Relaxed structures from a DFT study of Cu on Ga's site at the Ga core of the 30° Shockley partial in GaAs (F-43m)

They can include metastable forms and reference structures, such as a clean host or a free molecule. Learned potentials proposed many of the starting structures, and made any amorphous part.

The defect in the dipole's cell (As288CuGa287), relaxed in r2SCAN:
576
Lattice="21.4436 -19.6645 0.9696 20.3312 19.6645 -0.8532 0 0 16.0337" pbc="T T T"
As 12.493 9.405 -0.358
Ga 28.725 10.222 -0.284
As 17.197 6.133 -0.18
Ga 26.462 6.938 -0.198
As 19.488 9.395 -0.165
As 26.427 9.389 -0.208
Ga 14.828 10.215 -0.235
Ga 21.805 10.208 -0.158
As 14.851 12.675 -0.213
Ga 24.113 13.478 -0.155
As 21.919 2.851 -0.06
Ga 17.263 3.682 -0.112
Ga 24.224 3.667 -0.082
As 24.156 6.121 -0.143
Ga 19.517 6.942 -0.147
As 21.804 12.662 -0.129
Ga 17.181 13.49 -0.139
As 17.242 15.947 -0.058
As 24.135 15.932 -0.084
Ga 19.574 16.778 -0.03
As 12.97 -0.456 0.142
As 19.734 -0.414 0.076
Ga 15.216 0.414 0.057
Ga 22.039 0.399 0.065
Ga 12.988 -2.917 0.286
Ga 26.874 -2.856 0.26
As 29.296 -6.939 0.408
As 31.657 -3.579 0.419
Ga 10.73 -6.303 0.466
Ga 31.62 -6.056 0.502
As 10.757 -3.894 0.473
As 8.393 -7.008 0.594
Ga 6.098 -2.9 0.714
Ga 34.041 -2.806 0.808
As 6.137 -0.426 0.853
Ga 3.898 0.443 0.957
As 34.186 -0.385 1.102
As 41.212 -0.423 1.092
Ga 38.916 0.406 1.148
As 4.218 2.884 1.195
Ga 6.58 3.686 1.262
As 6.635 6.142 1.367
Ga 34.476 3.794 1.463
As 34.545 6.226 1.517
Ga 8.981 6.927 1.558
Ga 11.326 10.251 1.62
Cu 32.228 0.66 1.664
As 11.428 2.809 1.683
As 32.24 2.95 1.664
As 13.69 6.13 1.724
Ga 29.919 6.991 1.679
As 29.894 9.433 1.698
As 9.581 -0.621 1.76
Ga 13.745 3.674 1.801
Ga 27.681 3.683 1.846
As 27.627 6.138 1.799
Ga 16.018 6.945 1.808
As 16 9.401 1.783
As 22.962 9.389 1.842
Ga 18.325 10.213 1.836
Ga 25.271 10.202 1.805
As 25.263 12.653 1.831
As 18.436 2.857 1.917
As 25.388 2.851 1.926
Ga 20.749 3.671 1.929
As 20.682 6.123 1.866
Ga 22.994 6.936 1.858
As 18.338 12.669 1.866
Ga 20.658 13.487 1.886
Ga 23.023 16.774 1.949
Ga 25.546 0.397 2.037
As 20.707 15.942 1.964
As 16.281 -0.414 2.117
As 23.237 -0.418 2.068
As 30.243 -0.373 2.12
Ga 11.765 0.396 2.075
Ga 18.58 0.409 2.077
As 18.729 -16.791 2.188
Ga 21.039 -15.959 2.162
As 21.105 -13.503 2.242
As 21.05 -3.681 2.197
Ga 16.412 -2.867 2.218
Ga 23.364 -2.869 2.202
Ga 23.424 -12.686 2.256
Ga 16.512 -12.648 2.297
As 16.511 -10.202 2.327
As 23.448 -10.23 2.288
Ga 18.818 -9.395 2.286
Ga 25.772 -9.418 2.334
As 25.767 -6.962 2.312
As 18.795 -6.944 2.273
Ga 14.157 -6.156 2.349
Ga 21.107 -6.133 2.259
As 14.118 -3.702 2.305
As 28.063 -3.688 2.297
Ga 30.374 -2.793 2.341
Ga 28.091 -6.14 2.384
Ga 9.556 -3.009 2.404
As 30.448 -10.262 2.487
Ga 11.877 -9.437 2.461
As 11.862 -6.995 2.492
As 32.787 -6.939 2.539
Ga 7.233 -6.2 2.611
As 7.25 -3.756 2.664
Ga 7.491 0.414 2.74
Ga 35.127 -6.152 2.75
As 35.177 -3.694 2.821
Ga 37.524 -2.881 2.92
As 2.83 -0.426 2.966
Ga 0.545 0.419 3.022
As 37.707 -0.419 3.121
Ga 35.407 0.429 3.077
As 7.796 2.827 3.255
As 35.61 2.887 3.413
Ga 33.381 6.992 3.543
Ga 10.17 3.585 3.608
Ga 31.074 3.803 3.603
As 10.164 6.07 3.595
As 31.063 6.232 3.685
Ga 12.493 6.929 3.702
As 12.494 9.403 3.652
Ga 28.737 10.226 3.717
As 14.93 2.854 3.849
As 17.192 6.125 3.829
Ga 26.465 6.948 3.805
As 19.49 9.393 3.842
As 26.433 9.399 3.799
Ga 14.826 10.219 3.775
Ga 21.808 10.209 3.85
As 14.844 12.682 3.797
As 21.921 2.852 3.944
As 28.827 2.88 3.859
Ga 17.256 3.671 3.9
Ga 24.223 3.67 3.919
As 24.161 6.124 3.861
Ga 19.514 6.938 3.862
As 21.816 12.666 3.878
Ga 17.175 13.491 3.869
Ga 24.13 13.486 3.852
As 17.229 15.948 3.95
As 24.18 15.946 3.921
Ga 28.933 0.419 3.976
Ga 19.557 16.776 3.979
As 19.771 -0.418 4.072
As 26.656 -0.425 4.095
Ga 15.06 0.41 4.09
Ga 22.067 0.402 4.055
As 22.183 -16.784 4.16
Ga 17.581 -15.959 4.207
Ga 24.511 -15.954 4.176
As 17.58 -3.688 4.219
As 24.538 -3.691 4.232
Ga 19.882 -2.869 4.19
As 12.735 -0.435 4.198
As 17.64 -13.5 4.285
As 24.582 -13.5 4.264
Ga 19.95 -12.681 4.255
Ga 26.914 -12.689 4.33
As 19.966 -10.224 4.287
Ga 15.35 -9.41 4.344
Ga 22.282 -9.41 4.288
As 15.328 -6.961 4.338
As 22.267 -6.955 4.273
Ga 17.632 -6.14 4.278
Ga 24.588 -6.146 4.3
Ga 12.942 -2.884 4.298
Ga 26.86 -2.874 4.261
As 13.049 -10.237 4.433
As 26.947 -10.229 4.353
As 29.291 -6.946 4.416
As 31.632 -3.615 4.414
Ga 29.281 -9.416 4.464
Ga 10.671 -6.14 4.483
Ga 31.623 -6.092 4.513
As 10.638 -3.66 4.496
As 8.384 -6.991 4.6
Ga 6.169 -2.902 4.716
Ga 33.99 -2.874 4.819
As 6.414 -0.439 4.811
Ga 4.087 0.415 4.928
As 34.273 -0.411 5.134
As 41.129 -0.423 5.104
Ga 38.835 0.419 5.155
As 4.248 2.872 5.193
Ga 6.596 3.675 5.256
As 6.646 6.136 5.364
Ga 32.178 0.66 5.534
Ga 34.533 3.754 5.459
As 34.529 6.195 5.532
As 32.205 3.044 5.648
Ga 8.986 6.926 5.56
Ga 11.329 10.247 5.631
As 11.388 2.785 5.714
As 13.679 6.112 5.737
Ga 29.904 7.003 5.702
As 29.89 9.441 5.71
Ga 13.726 3.649 5.818
As 27.616 6.145 5.809
Ga 16.011 6.934 5.816
As 15.998 9.393 5.788
Ga 18.325 10.208 5.842
Ga 25.27 10.196 5.814
As 25.258 12.646 5.845
As 18.442 2.856 5.922
As 25.372 2.854 5.935
Ga 20.753 3.669 5.937
Ga 27.661 3.693 5.85
As 20.684 6.121 5.873
Ga 22.996 6.933 5.864
As 22.961 9.385 5.85
As 18.341 12.666 5.867
Ga 20.661 13.486 5.888
Ga 23.031 16.78 5.941
Ga 18.599 0.407 6.049
As 20.715 15.943 5.958
As 16.306 -0.421 6.064
As 23.194 -0.425 6.091
As 30.109 -0.416 6.056
Ga 25.483 0.401 6.068
As 18.711 -16.786 6.199
Ga 21.029 -15.956 6.173
As 21.041 -3.688 6.211
Ga 16.413 -2.872 6.212
Ga 23.353 -2.876 6.214
As 21.099 -13.501 6.252
Ga 16.503 -12.667 6.306
Ga 23.419 -12.679 6.266
As 16.501 -10.217 6.341
As 23.448 -10.224 6.296
Ga 18.811 -9.405 6.297
Ga 25.774 -9.413 6.345
As 18.787 -6.953 6.287
As 25.771 -6.955 6.321
Ga 14.161 -6.16 6.343
Ga 21.099 -6.141 6.272
As 14.12 -3.708 6.284
As 28.065 -3.676 6.31
Ga 11.63 0.385 6.272
Ga 11.876 -9.441 6.435
As 11.865 -7 6.433
Ga 28.1 -6.138 6.395
Ga 30.406 -2.862 6.368
As 30.45 -10.264 6.494
As 32.788 -6.944 6.556
Ga 7.228 -6.213 6.63
Ga 9.524 -3.008 6.621
As 7.226 -3.773 6.709
Ga 35.124 -6.143 6.762
As 35.16 -3.677 6.847
Ga 37.516 -2.881 6.93
As 2.861 -0.417 6.9
Ga 7.353 0.435 6.939
Ga 0.567 0.42 6.967
As 37.664 -0.416 7.149
As 9.519 -0.614 7.251
Ga 35.366 0.452 7.259
As 7.76 2.853 7.283
As 35.593 2.903 7.463
Ga 10.15 3.603 7.631
As 10.156 6.081 7.607
Ga 33.372 6.997 7.562
Ga 31.054 3.762 7.718
As 31.062 6.204 7.685
Ga 12.491 6.93 7.712
As 12.495 9.403 7.661
Ga 28.724 10.223 7.728
As 17.199 6.13 7.835
Ga 26.457 6.939 7.823
As 26.426 9.39 7.81
Ga 14.829 10.216 7.778
As 14.852 12.679 7.797
As 14.952 2.851 7.856
As 28.797 2.886 7.866
Ga 17.266 3.68 7.905
Ga 24.219 3.669 7.937
As 24.153 6.121 7.874
Ga 19.519 6.94 7.87
As 19.49 9.393 7.85
Ga 21.806 10.206 7.858
As 21.805 12.661 7.886
Ga 17.185 13.489 7.871
Ga 24.115 13.476 7.861
As 17.245 15.946 7.946
As 24.137 15.931 7.93
Ga 28.932 0.444 8.031
As 21.915 2.849 7.958
Ga 19.577 16.779 7.978
As 19.728 -0.417 8.092
As 26.658 -0.422 8.077
Ga 15.219 0.413 8.075
Ga 22.031 0.398 8.08
As 22.19 -16.785 8.156
Ga 17.579 -15.958 8.225
Ga 24.519 -15.957 8.172
As 17.563 -3.685 8.23
As 24.536 -3.691 8.239
Ga 19.868 -2.868 8.201
As 12.972 -0.456 8.16
As 17.634 -13.501 8.299
As 24.585 -13.502 8.263
Ga 19.947 -12.683 8.266
Ga 26.92 -12.699 8.332
As 19.966 -10.227 8.297
Ga 22.282 -9.411 8.298
As 15.312 -6.958 8.349
As 22.269 -6.957 8.282
Ga 17.619 -6.139 8.289
Ga 24.589 -6.146 8.31
Ga 12.989 -2.917 8.303
Ga 26.856 -2.872 8.279
As 13.027 -10.218 8.441
As 26.949 -10.235 8.36
Ga 15.337 -9.41 8.355
As 29.291 -6.946 8.429
As 31.644 -3.607 8.449
Ga 29.283 -9.419 8.472
Ga 10.73 -6.304 8.483
Ga 31.622 -6.089 8.527
As 10.758 -3.895 8.49
As 8.392 -7.007 8.609
Ga 6.1 -2.9 8.729
Ga 34.003 -2.808 8.86
As 6.14 -0.427 8.865
Ga 3.902 0.443 8.966
As 41.202 -0.421 9.086
Ga 38.906 0.414 9.136
As 34.137 -0.358 9.241
As 4.22 2.884 9.21
Ga 6.581 3.686 9.278
As 6.637 6.142 9.384
Ga 34.484 3.753 9.512
As 34.525 6.194 9.545
Ga 8.982 6.927 9.575
Ga 11.329 10.247 9.64
As 11.429 2.808 9.7
As 32.186 2.998 9.702
As 13.691 6.128 9.742
Ga 29.903 7.004 9.704
As 29.89 9.442 9.713
As 9.582 -0.62 9.777
Ga 13.746 3.673 9.818
As 27.62 6.137 9.821
Ga 16.02 6.943 9.822
As 16.003 9.399 9.795
Ga 25.271 10.201 9.824
As 25.262 12.653 9.849
As 18.438 2.856 9.936
As 25.381 2.853 9.949
Ga 27.675 3.682 9.902
As 20.682 6.122 9.885
Ga 22.995 6.935 9.879
As 22.962 9.388 9.861
Ga 18.327 10.212 9.85
As 18.34 12.668 9.878
Ga 20.66 13.487 9.899
As 30.036 -0.413 10.038
Ga 20.751 3.67 9.951
As 20.709 15.943 9.974
Ga 23.025 16.774 9.962
As 16.284 -0.415 10.136
As 23.213 -0.423 10.091
Ga 11.766 0.396 10.092
Ga 18.584 0.408 10.098
Ga 25.508 0.401 10.076
As 18.725 -16.789 10.204
Ga 21.039 -15.959 10.175
As 21.044 -3.687 10.215
Ga 16.412 -2.868 10.236
Ga 23.356 -2.875 10.225
As 21.103 -13.504 10.258
Ga 16.498 -12.668 10.32
Ga 23.424 -12.686 10.272
As 16.501 -10.218 10.346
As 23.448 -10.23 10.305
Ga 18.81 -9.405 10.304
As 18.789 -6.953 10.29
As 25.766 -6.961 10.33
Ga 21.101 -6.139 10.278
As 14.118 -3.703 10.323
As 28.049 -3.686 10.323
Ga 25.773 -9.418 10.352
Ga 14.157 -6.157 10.366
Ga 28.092 -6.142 10.407
Ga 9.555 -3.008 10.42
Ga 30.369 -2.832 10.371
Ga 32.167 0.658 10.416
As 30.449 -10.262 10.506
Ga 11.877 -9.439 10.48
As 11.862 -6.996 10.509
As 32.794 -6.942 10.563
Ga 7.232 -6.199 10.627
As 7.249 -3.755 10.68
Ga 35.136 -6.152 10.762
As 35.192 -3.694 10.838
Ga 7.489 0.414 10.757
Ga 37.547 -2.89 10.932
As 2.833 -0.425 10.972
Ga 0.55 0.421 11.02
As 37.786 -0.435 11.128
Ga 35.503 0.373 11.205
As 7.795 2.826 11.272
As 35.617 2.859 11.457
Ga 10.17 3.585 11.625
As 10.164 6.069 11.613
Ga 33.38 6.991 11.576
Ga 31.089 3.847 11.729
As 31.052 6.263 11.702
Ga 12.493 6.928 11.72
As 12.495 9.401 11.671
Ga 28.733 10.231 11.736
As 17.192 6.126 11.846
Ga 26.466 6.946 11.834
As 26.432 9.398 11.818
Ga 14.829 10.213 11.786
As 14.851 12.672 11.806
As 14.93 2.854 11.866
As 28.848 2.86 11.886
Ga 17.257 3.672 11.918
As 24.161 6.123 11.883
Ga 19.514 6.939 11.88
As 19.489 9.395 11.86
Ga 21.807 10.211 11.868
As 21.814 12.668 11.895
Ga 17.181 13.485 11.884
Ga 24.128 13.488 11.869
As 24.177 15.948 11.938
As 21.924 2.852 11.967
Ga 24.227 3.669 11.951
As 17.24 15.94 11.965
Ga 19.565 16.773 11.992
As 19.774 -0.417 12.097
As 26.64 -0.423 12.114
Ga 15.061 0.41 12.108
Ga 22.071 0.402 12.09
Ga 28.927 0.381 12.076
As 22.183 -16.783 12.172
Ga 17.577 -15.961 12.229
Ga 24.512 -15.953 12.19
As 17.58 -3.688 12.237
Ga 19.882 -2.869 12.21
As 12.735 -0.434 12.215
As 17.639 -13.502 12.305
As 24.584 -13.498 12.279
Ga 19.949 -12.682 12.272
Ga 26.916 -12.686 12.347
As 19.965 -10.226 12.305
Ga 22.282 -9.41 12.305
As 22.266 -6.956 12.291
Ga 17.632 -6.14 12.296
Ga 24.587 -6.146 12.32
As 24.535 -3.693 12.251
Ga 12.941 -2.883 12.315
Ga 26.854 -2.869 12.297
As 26.951 -10.225 12.37
Ga 15.35 -9.41 12.363
As 15.328 -6.961 12.355
As 29.299 -6.936 12.435
As 31.661 -3.585 12.437
As 13.05 -10.238 12.45
Ga 29.285 -9.409 12.482
Ga 10.67 -6.138 12.499
Ga 31.631 -6.068 12.528
As 10.637 -3.659 12.513
As 8.382 -6.987 12.617
Ga 6.166 -2.902 12.733
Ga 34.049 -2.845 12.85
As 6.409 -0.438 12.828
Ga 4.08 0.416 12.944
Ga 32.272 0.65 12.913
As 41.172 -0.427 13.113
As 34.411 -0.432 13.24
Ga 38.896 0.419 13.171
As 4.245 2.873 13.209
Ga 6.594 3.675 13.272
As 6.646 6.136 13.38
Ga 34.518 3.748 13.495
As 34.538 6.193 13.554
Ga 8.986 6.928 13.576
Ga 11.327 10.256 13.646
As 11.387 2.785 13.731
As 32.234 2.982 13.675
Ga 29.903 7.015 13.73
As 29.889 9.45 13.728
Ga 13.725 3.649 13.835
As 13.678 6.112 13.754
As 27.624 6.133 13.829
Ga 16.01 6.936 13.833
As 15.997 9.394 13.806
Ga 25.269 10.199 13.832
As 18.442 2.858 13.941
Ga 27.691 3.672 13.884
As 20.684 6.123 13.891
Ga 22.996 6.935 13.884
As 22.96 9.387 13.868
Ga 18.324 10.209 13.86
As 25.256 12.648 13.862
As 18.339 12.666 13.888
Ga 20.659 13.487 13.907
As 30.271 -0.342 14.039
As 25.391 2.852 13.96
Ga 20.753 3.671 13.956
As 20.712 15.944 13.98
Ga 23.028 16.781 13.96
As 16.306 -0.419 14.083
As 23.22 -0.42 14.121
Ga 18.598 0.409 14.07
Ga 25.521 0.399 14.118
As 18.72 -16.783 14.216
Ga 21.033 -15.953 14.187
As 21.045 -3.684 14.229
Ga 16.413 -2.871 14.229
Ga 23.358 -2.872 14.236
As 21.104 -13.498 14.268
Ga 16.505 -12.663 14.327
Ga 23.423 -12.675 14.282
As 23.452 -10.22 14.313
Ga 18.814 -9.402 14.315
As 18.79 -6.949 14.304
As 25.779 -6.947 14.337
Ga 21.102 -6.137 14.289
As 14.121 -3.706 14.3
As 28.087 -3.657 14.325
Ga 11.627 0.385 14.288
As 16.506 -10.213 14.359
Ga 25.778 -9.406 14.362
As 11.865 -6.996 14.448
Ga 14.162 -6.157 14.359
Ga 28.107 -6.118 14.412
Ga 30.42 -2.782 14.371
As 30.451 -10.262 14.51
Ga 11.876 -9.436 14.452
As 32.789 -6.935 14.571
Ga 7.227 -6.213 14.649
Ga 9.523 -3.007 14.638
As 7.224 -3.772 14.727
Ga 35.135 -6.162 14.773
As 35.192 -3.714 14.856
Ga 37.535 -2.885 14.947
As 2.863 -0.416 14.923
Ga 0.571 0.421 14.996
Ga 7.348 0.434 14.957
As 37.77 -0.429 15.162
As 9.515 -0.614 15.268
Ga 35.495 0.421 15.285
As 7.757 2.853 15.3
As 35.615 2.893 15.48
Ga 10.148 3.603 15.647
As 10.155 6.081 15.623
Ga 33.375 7.012 15.573
Ga 31.117 3.754 15.739
As 31.074 6.202 15.691
Ga 12.489 6.933 15.728
As 14.95 2.852 15.873
As 28.85 2.871 15.888
As 26.766 -0.404 16.103
Ga 29.105 0.422 16.091
As 22.189 -16.784 16.175
Ga 17.578 -15.954 16.243
Ga 24.518 -15.956 16.19
As 17.565 -3.681 16.247
Ga 19.871 -2.865 16.218
As 17.646 -13.496 16.315
As 24.586 -13.501 16.28
Ga 19.954 -12.678 16.282
Ga 26.92 -12.696 16.349
As 19.972 -10.221 16.313
Ga 22.287 -9.406 16.314
As 22.276 -6.951 16.298
Ga 17.623 -6.134 16.306
Ga 24.597 -6.137 16.325
As 24.551 -3.682 16.254
As 26.951 -10.232 16.376
Ga 15.341 -9.402 16.37
As 15.315 -6.952 16.365
As 13.031 -10.206 16.454
Ga 29.284 -9.412 16.487
